Relaxed point defects in Cu2GaAlS4 (I-4)

Each is one defect in a periodic cell, named by the atoms that it adds and removes. Nearby atoms may have rearranged, and its site needn't be the most stable one. Unless it was free, the lattice is the bulk crystal's, which may come from another functional.

One interstitial Co atom (Al6CoCu12Ga6S24, atomic moments summing to 1.1 μB), loosely relaxed in r2SCAN:
49
Lattice="2.6538 -7.9615 -5.2451 2.6538 7.9615 -5.2451 7.9615 -2.6538 5.2451" pbc="T T T"
Cu 5.272 -2.665 -7.853
Al 7.98 -0.021 -7.852
Cu 5.318 2.647 -7.862
S 4.005 -4.048 -6.545
S 6.671 -1.326 -6.55
S 3.987 1.321 -6.542
Ga 5.319 -0.012 -5.25
Ga 5.381 -5.316 -5.202
Cu 7.989 -2.677 -5.244
Ga 10.636 -0.027 -5.24
Cu 7.974 2.642 -5.242
Ga 5.31 5.278 -5.248
S 4.048 -6.639 -3.899
S 6.674 -3.979 -3.884
S 12.072 -3.853 -3.911
S 4.01 -1.36 -3.939
S 9.341 -1.371 -3.928
S 6.626 1.32 -3.931
S 3.991 3.962 -3.927
Co 10.643 -5.362 -3.105
Cu 2.662 -0.007 -2.652
Cu 7.979 -0.034 -2.661
Al 5.313 2.642 -2.655
Cu 8.058 -5.334 -2.581
Al 5.318 -2.669 -2.632
Al 10.67 -2.658 -2.618
S 1.352 -1.377 -1.354
S 3.988 1.347 -1.357
S 9.328 1.315 -1.39
S 6.619 3.957 -1.367
S 9.314 -9.299 -1.308
S 6.634 -6.676 -1.298
S 4.01 -3.971 -1.324
S 9.306 -3.916 -1.302
S 6.637 -1.359 -1.347
Cu 10.631 -5.316 -0.079
Cu 5.212 -0.1 -0.115
Cu 0.145 0.066 -0.086
Ga 7.985 2.637 -0.115
Ga 7.941 -2.636 0.039
Cu 10.609 0.001 -0.002
S 9.302 -6.636 1.296
S 6.651 -4.004 1.33
S 3.951 -1.344 1.323
S 9.267 -1.301 1.331
S 6.521 1.163 1.327
Al 7.988 -5.324 2.587
Cu 5.317 -2.647 2.62
Al 7.945 -0.003 2.634

One interstitial Co atom (Al6CoCu12Ga6S24, charge +2, atomic moments summing to 2.9 μB), relaxed in r2SCAN:
49
Lattice="2.6538 -7.9615 -5.2451 2.6538 7.9615 -5.2451 7.9615 -2.6538 5.2451" pbc="T T T"
Cu 5.33 -2.603 -7.885
Cu 5.286 2.646 -7.857
Al 7.933 0.041 -7.828
S 6.648 -1.295 -6.55
S 4.043 -3.894 -6.494
S 3.953 1.323 -6.542
Ga 5.286 5.289 -5.279
Ga 5.305 -5.272 -5.175
Cu 2.658 -2.633 -5.165
Cu 7.936 -2.626 -5.203
Ga 5.312 0.021 -5.238
Ga 10.573 0.021 -5.223
Cu 7.941 2.675 -5.217
S 3.977 -6.643 -3.921
S 11.934 -3.965 -3.945
S 6.628 -3.948 -3.876
S 3.998 -1.294 -3.891
S 9.293 -1.33 -3.902
S 6.621 1.346 -3.9
S 3.986 3.99 -3.926
Al 10.654 -2.629 -2.65
Cu 7.949 -5.326 -2.613
Al 5.277 -2.647 -2.611
Cu 2.592 0.031 -2.643
Cu 7.948 0.004 -2.594
Al 5.296 2.668 -2.644
Al 10.622 2.65 -2.604
Cu 7.831 5.206 -2.581
S 9.375 -4.019 -1.378
S 3.91 1.405 -1.359
S 9.306 -9.225 -1.342
S 6.608 -6.625 -1.303
S 3.982 -3.97 -1.322
S 1.312 -1.328 -1.327
S 6.617 -1.346 -1.282
S 9.293 1.344 -1.32
S 6.564 3.943 -1.263
Ga 8.051 -2.762 -0.111
Cu 5.146 0.107 -0.074
Cu 10.586 0.001 0.028
Ga 7.977 2.648 -0.004
S 9.261 -6.622 1.329
S 6.661 -3.969 1.315
S 3.942 -1.307 1.336
Co 6.559 -1.28 1.31
S 9.189 -1.289 1.33
S 6.664 1.29 1.354
Al 8.054 0.125 2.76
Cu 7.957 -2.645 5.227

One interstitial N atom (Al6Cu12Ga6NS24, charge -3), loosely relaxed in r2SCAN:
49
Lattice="2.6538 -7.9615 -5.2451 2.6538 7.9615 -5.2451 7.9615 -2.6538 5.2451" pbc="T T T"
Cu 5.285 0.035 -10.373
Cu 5.233 -2.601 -7.915
Al 7.87 0.024 -7.874
S 4.081 1.244 -6.582
S 4.102 -4.047 -6.522
S 6.651 -1.353 -6.543
N 7.721 -4.484 -5.924
Ga 5.958 -5.147 -5.397
Cu 2.687 -2.789 -5.247
Ga 5.34 -0.06 -5.197
Cu 2.831 2.537 -5.196
Cu 7.895 2.639 -5.217
Ga 5.122 5.284 -5.165
Cu 8.045 -2.757 -5.12
S 4.118 -6.575 -3.988
S 11.779 -4.013 -4.002
S 3.953 -1.402 -3.929
S 9.318 -1.375 -3.934
S 6.57 1.302 -3.902
S 4.005 3.894 -3.805
S 6.494 -3.905 -3.48
Cu 2.704 -5.327 -2.694
Al 10.715 -2.656 -2.646
Cu 2.477 -0.183 -2.637
Cu 7.984 0.01 -2.637
Cu 7.965 -5.324 -2.457
Al 10.347 2.538 -2.546
Al 5.163 -2.567 -2.419
Al 5.431 2.741 -2.336
S 7.615 3.487 -1.954
S 3.945 1.043 -1.489
S 9.364 -9.206 -1.341
S 6.559 -6.705 -1.267
S 9.423 -3.946 -1.316
S 1.136 -1.427 -1.302
S 6.619 -1.286 -1.264
S 3.854 -3.932 -1.221
S 9.425 1.05 -1.25
Ga 8.058 -2.609 -0.088
Ga 7.97 -7.974 -0.004
Cu 5.236 -0.014 0.062
Ga 6.895 3.241 0.127
S 6.777 -3.973 1.129
S 9.21 -6.624 1.338
S 3.853 -1.327 1.342
S 9.287 -1.324 1.338
S 6.566 1.306 1.393
Cu 5.462 -2.45 2.455
Al 8.045 0.081 2.622

One interstitial N atom (Al6Cu12Ga6NS24, charge -1), loosely relaxed in r2SCAN:
49
Lattice="2.6538 -7.9615 -5.2451 2.6538 7.9615 -5.2451 7.9615 -2.6538 5.2451" pbc="T T T"
Cu 5.343 -2.627 -7.835
Al 7.988 -0.013 -7.843
S 3.999 -3.976 -6.566
S 4.041 1.305 -6.575
S 6.687 -1.313 -6.53
Cu 2.698 -2.596 -5.295
Cu 2.7 2.606 -5.252
Ga 5.327 -5.242 -5.226
Cu 8.044 -2.647 -5.222
Ga 5.356 0.011 -5.223
Cu 7.945 2.707 -5.173
Ga 5.265 5.246 -5.214
S 4.078 -6.626 -3.903
S 6.598 -3.862 -3.901
S 12.062 -3.884 -3.929
S 4.012 -1.304 -3.92
S 9.387 -1.312 -3.931
S 6.639 1.345 -3.871
S 3.992 3.916 -3.878
S 8.676 -6.784 -3.662
Al 10.688 -2.643 -2.652
Cu 2.701 -5.288 -2.634
Al 5.311 -2.577 -2.583
Cu 2.677 -0.021 -2.604
Cu 8.022 0.001 -2.6
Al 5.343 2.652 -2.563
Cu 8.027 5.301 -2.551
Cu 7.816 -5.135 -2.475
S 9.426 -9.241 -1.368
S 9.475 1.348 -1.425
S 4.012 -3.937 -1.311
S 9.321 -3.892 -1.341
S 1.359 -1.359 -1.314
S 6.614 -1.263 -1.273
S 3.953 1.383 -1.33
S 6.558 -6.664 -1.223
S 6.702 3.902 -1.248
Ga 8.053 -7.968 -0.066
Ga 8.003 -2.577 0.004
Cu 5.08 -0.085 -0.007
Cu 0.093 0.076 -0.026
Ga 8.202 2.634 -0.02
N 7.661 1.289 1.103
S 9.363 -6.612 1.258
S 6.71 -3.961 1.312
S 9.344 -1.349 1.343
S 3.9 -1.441 1.388
Al 8.068 -5.289 2.54
Al 8 0.144 2.456

One interstitial N atom (Al6Cu12Ga6NS24, charge +1), loosely relaxed in r2SCAN:
49
Lattice="2.6538 -7.9615 -5.2451 2.6538 7.9615 -5.2451 7.9615 -2.6538 5.2451" pbc="T T T"
Cu 5.323 -2.624 -7.906
S 3.966 -3.898 -6.576
S 6.632 -1.25 -6.61
S 3.923 1.378 -6.587
Ga 5.278 -5.249 -5.275
Cu 7.946 -2.577 -5.272
Ga 5.268 0.041 -5.301
Cu 7.909 2.701 -5.24
Cu 2.792 7.676 -5.074
S 9.369 -1.239 -4.072
S 3.958 -6.626 -3.968
S 6.577 -3.885 -3.975
S 6.58 1.352 -3.957
S 3.973 3.968 -3.955
S 11.853 -4.008 -3.877
S 3.966 -1.252 -3.943
Cu 7.772 4.975 -2.832
Al 5.295 -7.917 -2.654
Cu 2.615 -5.277 -2.656
Cu 7.925 -5.179 -2.661
Al 5.285 -2.578 -2.665
Al 10.574 -2.543 -2.673
Cu 7.994 0.015 -2.711
Cu 2.592 0.06 -2.652
Al 5.215 2.594 -2.656
N 9.271 -8.538 -1.357
S 6.559 -6.528 -1.394
S 4.002 -3.942 -1.384
S 9.278 -3.858 -1.364
S 6.614 -1.273 -1.372
S 9.269 1.377 -1.354
S 1.392 -1.402 -1.35
S 3.921 1.337 -1.313
S 6.481 3.902 -1.323
Ga 7.99 -7.752 -0.125
Cu 10.605 -5.194 -0.033
Ga 2.693 -2.701 -0.009
Ga 7.951 -2.549 -0.036
Cu 5.293 0.018 -0.003
Cu 10.526 0.01 0.025
Ga 7.897 2.639 -0.036
S 6.699 -4.024 1.229
S 9.303 -6.54 1.286
S 3.973 -1.318 1.327
S 6.573 1.387 1.313
S 9.151 -1.235 1.395
Al 7.978 -5.312 2.615
Al 7.857 0.143 2.691
S 6.545 -2.19 3.98

One interstitial N atom (Al6Cu12Ga6NS24, charge -2, atomic moments summing to 0.8 μB), loosely relaxed in r2SCAN:
49
Lattice="2.6538 -7.9615 -5.2451 2.6538 7.9615 -5.2451 7.9615 -2.6538 5.2451" pbc="T T T"
Cu 5.283 0.026 -10.363
Cu 5.227 -2.604 -7.914
Al 7.873 0.019 -7.864
S 4.029 1.316 -6.587
S 4.112 -4.051 -6.522
S 6.608 -1.323 -6.54
N 7.732 -4.476 -5.938
Ga 5.95 -5.139 -5.393
Cu 2.71 -2.773 -5.262
Ga 5.295 -0.027 -5.204
Cu 2.754 2.614 -5.22
Cu 7.897 2.639 -5.218
Ga 5.15 5.269 -5.163
Cu 8.018 -2.745 -5.127
Ga 9.513 -4.713 -5.04
S 4.137 -6.593 -3.999
S 11.771 -4.006 -3.979
S 9.312 -1.369 -3.955
S 3.944 -1.386 -3.93
S 6.557 1.314 -3.912
S 4.002 3.899 -3.801
S 6.503 -3.898 -3.492
Cu 2.738 -5.351 -2.703
Cu 7.977 -0.007 -2.674
Al 10.693 -2.64 -2.644
Cu 2.483 -0.158 -2.645
Al 10.484 2.567 -2.621
Cu 7.969 -5.322 -2.463
Al 5.165 -2.562 -2.433
Al 5.423 2.695 -2.325
S 7.66 3.408 -1.856
S 3.947 1.031 -1.457
S 9.397 1.113 -1.361
S 9.36 -9.231 -1.332
S 6.565 -6.699 -1.27
S 9.418 -3.944 -1.314
S 1.167 -1.415 -1.289
S 6.619 -1.282 -1.266
S 3.869 -3.938 -1.231
Ga 8.047 -2.614 -0.094
Ga 7.973 -7.971 -0.021
Cu 5.223 -0.051 0.091
S 6.782 -3.989 1.135
S 9.264 -6.646 1.311
S 9.273 -1.309 1.327
S 3.869 -1.372 1.387
S 6.564 1.281 1.403
Cu 5.451 -2.53 2.498
Al 8.038 0.074 2.65

One interstitial N atom (Al6Cu12Ga6NS24, atomic moments summing to 0.8 μB), loosely relaxed in r2SCAN:
49
Lattice="2.6538 -7.9615 -5.2451 2.6538 7.9615 -5.2451 7.9615 -2.6538 5.2451" pbc="T T T"
Cu 5.365 -2.642 -7.849
Al 7.968 -0.011 -7.841
S 4.011 -3.972 -6.567
S 4.039 1.303 -6.577
S 6.686 -1.315 -6.532
Cu 2.697 -2.611 -5.284
Ga 5.322 -5.251 -5.227
Cu 8.056 -2.633 -5.232
Ga 5.358 0.013 -5.228
Cu 2.719 2.618 -5.249
Cu 7.961 2.704 -5.191
Ga 5.294 5.266 -5.233
S 4.069 -6.625 -3.907
S 12.055 -3.903 -3.923
S 6.594 -3.847 -3.932
S 4.009 -1.298 -3.927
S 9.39 -1.31 -3.93
S 6.657 1.344 -3.886
S 4.022 3.937 -3.895
S 8.625 -6.792 -3.667
Al 10.687 -2.642 -2.65
Cu 2.699 -5.29 -2.626
Al 5.302 -2.578 -2.601
Cu 2.686 -0.005 -2.602
Cu 8.027 0.005 -2.607
Al 5.37 2.666 -2.59
Cu 7.737 -5.133 -2.467
Cu 8.032 5.305 -2.546
S 9.428 -9.23 -1.367
S 9.324 -3.929 -1.358
S 9.448 1.342 -1.386
S 4.023 -3.937 -1.32
S 1.363 -1.348 -1.315
S 6.639 -1.285 -1.287
S 3.974 1.402 -1.342
S 6.57 -6.67 -1.232
S 6.706 3.908 -1.244
Cu 5.079 -0.109 -0.063
Ga 8.062 -7.965 -0.044
Ga 7.999 -2.626 0.007
Cu 0.083 0.067 -0.021
Ga 8.191 2.65 -0.008
N 7.571 1.336 1.205
S 9.356 -6.608 1.28
S 6.701 -3.971 1.329
S 9.343 -1.347 1.313
S 3.926 -1.414 1.398
Al 8.05 0.1 2.496
Al 8.056 -5.293 2.569
